Relaxed point defects in GaZr4N3 (P63/mmc)

Each is one defect in a periodic cell, named by the atoms that it adds and removes. Nearby atoms may have rearranged, and its site needn't be the most stable one. Unless it was free, the lattice is the bulk crystal's, which may come from another functional.

One interstitial N atom (Ga14N43Zr56), relaxed in r2SCAN with the lattice free:
113
Lattice="6.5099 5.6377 0 1.6275 -8.4566 0 0 0 -24.6002" pbc="T T T"
Zr 1.631 -6.58 -23.249
Zr 3.256 -3.76 -23.241
Zr 6.511 -3.757 -23.249
Zr 1.626 -0.942 -23.249
Zr 4.884 -0.94 -23.239
Zr 3.257 1.877 -23.239
Zr 6.51 1.878 -23.239
N 1.629 -4.702 -21.973
N 4.885 -4.698 -21.973
N 3.254 -1.88 -21.973
N 6.512 -1.881 -21.975
N 1.628 0.938 -21.975
N 4.884 0.938 -21.972
N 6.511 3.758 -21.975
Zr 3.255 -5.64 -20.693
Zr 1.629 -2.819 -20.693
Zr 4.885 -2.821 -20.693
Zr 0.001 -0.001 -20.698
Zr 3.256 -0.002 -20.696
Zr 6.512 -0.001 -20.696
Zr 4.883 2.818 -20.696
Ga 1.627 -6.582 -18.456
Ga 3.256 -3.76 -18.456
Ga 6.515 -3.76 -18.456
Ga 1.627 -0.938 -18.456
Ga 4.884 -0.942 -18.456
Ga 3.255 1.878 -18.456
Ga 6.512 1.879 -18.456
Zr 3.255 -5.639 -16.218
Zr 1.629 -2.819 -16.218
Zr 4.885 -2.821 -16.218
Zr 0.001 -0.001 -16.214
Zr 3.256 -0.002 -16.216
Zr 6.512 -0.001 -16.216
Zr 4.883 2.818 -16.216
N 1.629 -4.702 -14.938
N 4.885 -4.698 -14.938
N 3.254 -1.88 -14.938
N 6.512 -1.881 -14.936
N 1.628 0.938 -14.936
N 4.884 0.938 -14.94
N 6.511 3.758 -14.936
Zr 1.631 -6.58 -13.663
Zr 3.256 -3.76 -13.671
Zr 6.511 -3.757 -13.663
Zr 1.626 -0.942 -13.663
Zr 4.884 -0.94 -13.673
Zr 3.257 1.877 -13.673
Zr 6.51 1.878 -13.673
N 3.257 -5.641 -12.313
N 1.626 -2.82 -12.313
N 4.885 -2.818 -12.313
N 0.001 -0.001 -12.312
N 3.255 -0.001 -12.311
N 6.511 -0.003 -12.311
N 4.885 2.818 -12.311
Zr 1.628 -4.688 -10.953
Zr 4.874 -4.706 -10.953
Zr 3.266 -1.886 -10.953
Zr 4.884 0.938 -10.958
Zr 6.513 -1.885 -10.94
Zr 1.624 0.938 -10.94
Zr 6.513 3.761 -10.94
N 1.63 -6.59 -9.681
N 3.256 -3.76 -9.696
N 6.521 -3.753 -9.681
N 1.618 -0.936 -9.681
N 4.886 -0.941 -9.693
N 3.255 1.875 -9.693
N 6.51 1.88 -9.693
Zr 3.265 -5.634 -8.415
Zr 1.629 -2.831 -8.415
Zr 4.874 -2.815 -8.415
Zr 3.262 0.002 -8.417
Zr 6.505 0.002 -8.417
Zr 4.884 2.811 -8.417
Zr 0.001 -0.001 -8.261
Ga 1.646 -4.804 -6.156
Ga 4.965 -4.632 -6.156
Ga 3.157 -1.844 -6.156
Ga 6.352 -1.808 -6.156
N 0.001 -0.001 -6.156
Ga 4.884 0.938 -6.156
Ga 1.771 1.04 -6.156
Ga 6.528 3.583 -6.156
Zr 0.001 -0.001 -4.051
Zr 3.265 -5.634 -3.896
Zr 1.629 -2.831 -3.896
Zr 4.874 -2.815 -3.896
Zr 3.262 0.002 -3.894
Zr 6.505 0.002 -3.894
Zr 4.884 2.811 -3.894
N 1.63 -6.59 -2.631
N 3.256 -3.76 -2.616
N 6.521 -3.753 -2.631
N 1.618 -0.936 -2.631
N 4.886 -0.941 -2.618
N 3.255 1.875 -2.618
N 6.51 1.88 -2.618
Zr 1.628 -4.688 -1.358
Zr 4.874 -4.706 -1.358
Zr 3.266 -1.886 -1.358
Zr 6.513 -1.885 -1.371
Zr 1.624 0.938 -1.371
Zr 4.884 0.938 -1.354
Zr 6.513 3.761 -1.371
N 3.257 -5.641 0.001
N 1.626 -2.82 0.001
N 4.885 -2.818 0.001
N 0.001 -0.001 0
N 3.255 -0.001 -0.001
N 6.511 -0.003 -0.001
N 4.885 2.818 -0.001
